Relaxed point defects in Ti9C2N4 (P-3c1)

Each is one defect in a periodic cell, named by the atoms that it adds and removes. Nearby atoms may have rearranged, and its site needn't be the most stable one. Unless it was free, the lattice is the bulk crystal's, which may come from another functional.

V in place of one Ti atom (C12N24Ti53V), relaxed in PBEsol:
90
Lattice="-7.7666 -4.4841 0 7.7666 -4.4841 0 0 0 14.4076" pbc="T T T"
N -2.59 -7.47 0.114
N 2.593 -7.463 0.112
N 0.003 -2.982 0.112
Ti 0.855 -7.395 1.22
Ti -1.653 -5.999 1.208
Ti 3.529 -5.98 1.201
Ti -4.391 -4.52 1.232
Ti 0.811 -4.53 1.206
Ti 6.003 -4.532 1.216
Ti -1.745 -2.916 1.209
Ti 3.435 -2.898 1.221
Ti 0.938 -1.507 1.22
C -7.753 -4.483 2.313
C -2.597 -4.488 2.288
C 2.588 -4.47 2.294
N -0.006 -5.972 2.502
N 5.175 -5.977 2.501
N -5.202 -5.947 2.537
Ti -0.85 -7.5 3.601
Ti 1.743 -5.96 3.587
Ti -3.453 -5.936 3.612
V -6.132 -4.484 3.602
Ti -0.905 -4.484 3.602
Ti 4.275 -4.484 3.602
Ti -3.453 -3.032 3.592
Ti 1.743 -3.009 3.617
Ti -0.85 -1.468 3.603
N -5.202 -3.021 4.667
N -0.006 -2.996 4.702
N 5.175 -2.991 4.703
C -7.753 -4.485 4.891
C -2.597 -4.48 4.916
C 2.588 -4.498 4.91
Ti 0.938 -7.462 5.984
Ti -1.745 -6.052 5.995
Ti 3.435 -6.07 5.983
Ti -4.391 -4.448 5.971
Ti 0.811 -4.438 5.997
Ti 6.003 -4.436 5.988
Ti -1.653 -2.969 5.996
Ti 3.529 -2.988 6.003
Ti 0.855 -1.573 5.984
N 0.003 -5.986 7.091
N -2.59 -1.498 7.09
N 2.593 -1.505 7.092
N -5.173 -2.999 7.295
N 0.004 -2.991 7.305
N 5.184 -2.994 7.307
Ti -0.842 -7.403 8.407
Ti -3.522 -6.003 8.408
Ti 1.657 -6.004 8.405
Ti -5.985 -4.541 8.403
Ti -0.806 -4.539 8.407
Ti 4.371 -4.54 8.405
Ti -3.433 -2.92 8.407
Ti 1.745 -2.919 8.41
Ti -0.933 -1.518 8.407
C -2.586 -4.485 9.49
C 2.592 -4.486 9.49
C 0.003 -0.002 9.49
N 0.003 -5.98 9.703
N -2.586 -1.496 9.702
N 2.591 -1.495 9.703
Ti 0.846 -7.507 10.804
Ti -1.742 -5.946 10.806
Ti 3.435 -5.946 10.805
Ti -4.274 -4.484 10.806
Ti 0.904 -4.484 10.806
Ti 6.082 -4.484 10.806
Ti -1.742 -3.023 10.805
Ti 3.435 -3.022 10.806
Ti 0.846 -1.461 10.807
N -2.586 -7.472 11.909
N -5.176 -2.989 11.908
N 0.003 -2.988 11.909
C -7.763 -4.482 12.122
C -2.586 -4.483 12.122
C 2.592 -4.482 12.122
Ti -0.933 -7.451 13.205
Ti -3.433 -6.048 13.204
Ti 1.745 -6.049 13.202
Ti -5.985 -4.427 13.208
Ti -0.806 -4.429 13.204
Ti 4.371 -4.428 13.206
Ti -3.522 -2.965 13.204
Ti 1.657 -2.964 13.206
Ti -0.842 -1.565 13.205
N -5.173 -5.969 14.316
N 0.004 -5.977 14.306
N -2.582 -1.49 14.304
